Relaxed surfaces of AlReSi (P4/nmm)

Miller indices refer to the conventional cell with roughly a = 3.1 Å, c = 7.9 Å. A slab's termination, or an adsorbate's site, needn't be the most stable one. Unless it was free, the lattice is the bulk crystal's, which may come from another functional.

A (001) slab (4 Al, 4 Re and 4 Si atoms), relaxed in RPBE:
12
Lattice="3.2086 0 0 0 3.2086 0 0 0 29.3277" pbc="T T F"
Al 2.406 2.406 7.278
Re 0.802 0.802 8.747
Si 2.406 2.406 9.921
Si 0.802 0.802 11.284
Re 2.406 2.406 12.479
Al 0.802 0.802 13.936
Al 2.406 2.406 15.392
Re 0.802 0.802 16.849
Si 2.406 2.406 18.044
Si 0.802 0.802 19.407
Re 2.406 2.406 20.581
Al 0.802 0.802 22.05

A (001) slab with H added as an adsorbate (16 Al, 1 H, 16 Re and 16 Si atoms), relaxed in RPBE with the first 24 atoms held:
49
Lattice="6.4171 0 0 0 6.4171 0 0 0 29.3277" pbc="T T F"
Al 2.406 2.406 6.028
Al 5.615 2.406 6.028
Al 2.406 5.615 6.028
Al 5.615 5.615 6.028
Re 0.802 0.802 7.497
Re 4.011 0.802 7.497
Re 0.802 4.011 7.497
Re 4.011 4.011 7.497
Si 2.406 2.406 8.671
Si 5.615 2.406 8.671
Si 2.406 5.615 8.671
Si 5.615 5.615 8.671
Si 0.802 0.802 10.034
Si 4.011 0.802 10.034
Si 0.802 4.011 10.034
Si 4.011 4.011 10.034
Re 2.406 2.406 11.229
Re 5.615 2.406 11.229
Re 2.406 5.615 11.229
Re 5.615 5.615 11.229
Al 0.802 0.802 12.686
Al 4.011 0.802 12.686
Al 0.802 4.011 12.686
Al 4.011 4.011 12.686
Al 2.406 2.406 14.142
Al 5.615 2.406 14.142
Al 2.406 5.615 14.142
Al 5.615 5.615 14.142
Re 0.802 0.802 15.593
Re 4.011 0.802 15.588
Re 0.802 4.011 15.588
Re 4.011 4.011 15.592
Si 2.404 2.404 16.795
Si 5.617 2.404 16.795
Si 2.404 5.617 16.795
Si 5.617 5.617 16.795
Si 4.011 0.802 18.143
Si 0.802 4.011 18.143
Si 0.802 0.802 18.182
Si 4.011 4.011 18.15
Re 2.399 2.399 19.327
Re 5.622 2.399 19.327
Re 2.399 5.622 19.327
Re 5.622 5.622 19.327
Al 4.011 0.802 20.759
Al 0.802 4.011 20.759
Al 4.011 4.011 20.761
Al 0.802 0.802 21.021
H 0.802 0.802 22.627

A (001) slab with Cl added as an adsorbate (16 Al, 1 Cl, 16 Re and 16 Si atoms), relaxed in RPBE with the first 24 atoms held:
49
Lattice="6.4171 0 0 0 6.4171 0 0 0 29.3277" pbc="T T F"
Al 2.406 2.406 6.028
Al 5.615 2.406 6.028
Al 2.406 5.615 6.028
Al 5.615 5.615 6.028
Re 0.802 0.802 7.497
Re 4.011 0.802 7.497
Re 0.802 4.011 7.497
Re 4.011 4.011 7.497
Si 2.406 2.406 8.671
Si 5.615 2.406 8.671
Si 2.406 5.615 8.671
Si 5.615 5.615 8.671
Si 0.802 0.802 10.034
Si 4.011 0.802 10.034
Si 0.802 4.011 10.034
Si 4.011 4.011 10.034
Re 2.406 2.406 11.229
Re 5.615 2.406 11.229
Re 2.406 5.615 11.229
Re 5.615 5.615 11.229
Al 0.802 0.802 12.686
Al 4.011 0.802 12.686
Al 0.802 4.011 12.686
Al 4.011 4.011 12.686
Al 2.407 2.407 14.142
Al 5.615 2.407 14.142
Al 2.407 5.615 14.142
Al 5.615 5.615 14.142
Re 0.802 0.802 15.591
Re 4.011 0.802 15.589
Re 0.802 4.011 15.589
Re 4.011 4.011 15.594
Si 2.404 2.404 16.794
Si 5.618 2.404 16.794
Si 2.404 5.618 16.794
Si 5.618 5.618 16.794
Si 4.011 0.802 18.143
Si 0.802 4.011 18.143
Si 4.011 4.011 18.15
Si 0.802 0.802 18.174
Re 2.401 2.401 19.328
Re 5.62 2.401 19.328
Re 2.401 5.62 19.328
Re 5.62 5.62 19.328
Al 4.011 0.802 20.758
Al 0.802 4.011 20.758
Al 4.011 4.011 20.767
Al 0.802 0.802 20.972
Cl 0.802 0.802 23.161

A (001) slab with Cl added as an adsorbate (16 Al, 1 Cl, 16 Re and 16 Si atoms), relaxed in RPBE with the first 24 atoms held:
49
Lattice="6.4171 0 0 0 6.4171 0 0 0 29.3277" pbc="T T F"
Al 2.406 2.406 6.028
Al 5.615 2.406 6.028
Al 2.406 5.615 6.028
Al 5.615 5.615 6.028
Re 0.802 0.802 7.497
Re 4.011 0.802 7.497
Re 0.802 4.011 7.497
Re 4.011 4.011 7.497
Si 2.406 2.406 8.671
Si 5.615 2.406 8.671
Si 2.406 5.615 8.671
Si 5.615 5.615 8.671
Si 0.802 0.802 10.034
Si 4.011 0.802 10.034
Si 0.802 4.011 10.034
Si 4.011 4.011 10.034
Re 2.406 2.406 11.229
Re 5.615 2.406 11.229
Re 2.406 5.615 11.229
Re 5.615 5.615 11.229
Al 0.802 0.802 12.686
Al 4.011 0.802 12.686
Al 0.802 4.011 12.686
Al 4.011 4.011 12.686
Al 2.406 2.406 14.141
Al 5.615 2.406 14.141
Al 2.407 5.615 14.141
Al 5.615 5.615 14.141
Re 0.802 0.807 15.588
Re 4.011 0.808 15.593
Re 0.802 4.006 15.588
Re 4.011 4.005 15.593
Si 2.401 2.406 16.8
Si 5.621 2.406 16.8
Si 2.403 5.615 16.785
Si 5.619 5.615 16.785
Si 4.011 0.821 18.148
Si 4.011 3.992 18.148
Si 0.802 0.81 18.159
Si 0.802 4.003 18.159
Re 2.405 5.615 19.292
Re 5.616 5.615 19.292
Re 2.388 2.406 19.366
Re 5.634 2.406 19.367
Al 4.011 0.764 20.755
Al 4.011 4.048 20.755
Al 0.802 0.687 20.876
Al 0.802 4.126 20.876
Cl 0.802 5.615 22.884
